Relaxed structures: Fm-3m Ir(100) on Fm-3m Fe3Si(100)

2 cells of Ir(100) on 1 of Fe3Si(100), with [010] along [011]; the film is strained by +3.5% and +3.5% in the plane and −2.4% along its normal. The learned potential PET-MAD placed the film on the substrate, for up to three pairs of terminations. DFT then relaxed up to 6 Å on each side of the interface, with the rest of the substrate held and the rest of the film rigid, and the same atoms of each slab alone.

The interface (Fe15Ir14Si5), relaxed in r2SCAN+rVV10:
34
Lattice="3.9658 0 0 0 3.9658 0 0 0 40.32" pbc="T T F"
Si 0 0 7.442
Fe 1.983 1.983 7.442
Fe 1.983 0 8.844
Fe 0 1.983 8.844
Fe 0 0 10.246
Si 1.983 1.983 10.246
Fe 1.983 0 11.648
Fe 0 1.983 11.648
Si 0 0 13.05
Fe 1.983 1.983 13.05
Fe 1.983 0 14.453
Fe 0 1.983 14.453
Fe 0 0 15.849
Si 1.983 1.983 15.831
Fe 1.983 0 17.234
Fe 0 1.983 17.234
Si 0 0 18.593
Fe 1.983 1.983 18.658
Fe 1.983 0 20.11
Fe 0 1.983 20.11
Ir 0 0 21.748
Ir 1.983 1.983 21.737
Ir 1.983 0.001 23.635
Ir 0 1.983 23.635
Ir 0 0.001 25.472
Ir 1.983 1.983 25.481
Ir 1.983 0 27.343
Ir 0 1.983 27.343
Ir 0 0.001 29.226
Ir 1.983 1.983 29.226
Ir 0.001 1.982 31.113
Ir 1.984 3.965 31.113
Ir 1.987 1.981 32.863
Ir 0.004 3.964 32.863

The strained slab of Fm-3m Ir(100) alone (Ir14), relaxed in r2SCAN+rVV10:
14
Lattice="3.9658 0 0 0 3.9658 0 0 0 25.6" pbc="T T F"
Ir 0.001 0.002 7.306
Ir 1.984 1.985 7.306
Ir 1.984 0.002 9.043
Ir 0.001 1.984 9.043
Ir 0.001 0.002 10.957
Ir 1.984 1.985 10.957
Ir 1.984 0.002 12.799
Ir 0.001 1.984 12.799
Ir 0.001 0.002 14.682
Ir 1.984 1.985 14.682
Ir 1.985 0 16.569
Ir 0.002 1.983 16.569
Ir 0.005 0 18.319
Ir 1.988 1.983 18.319
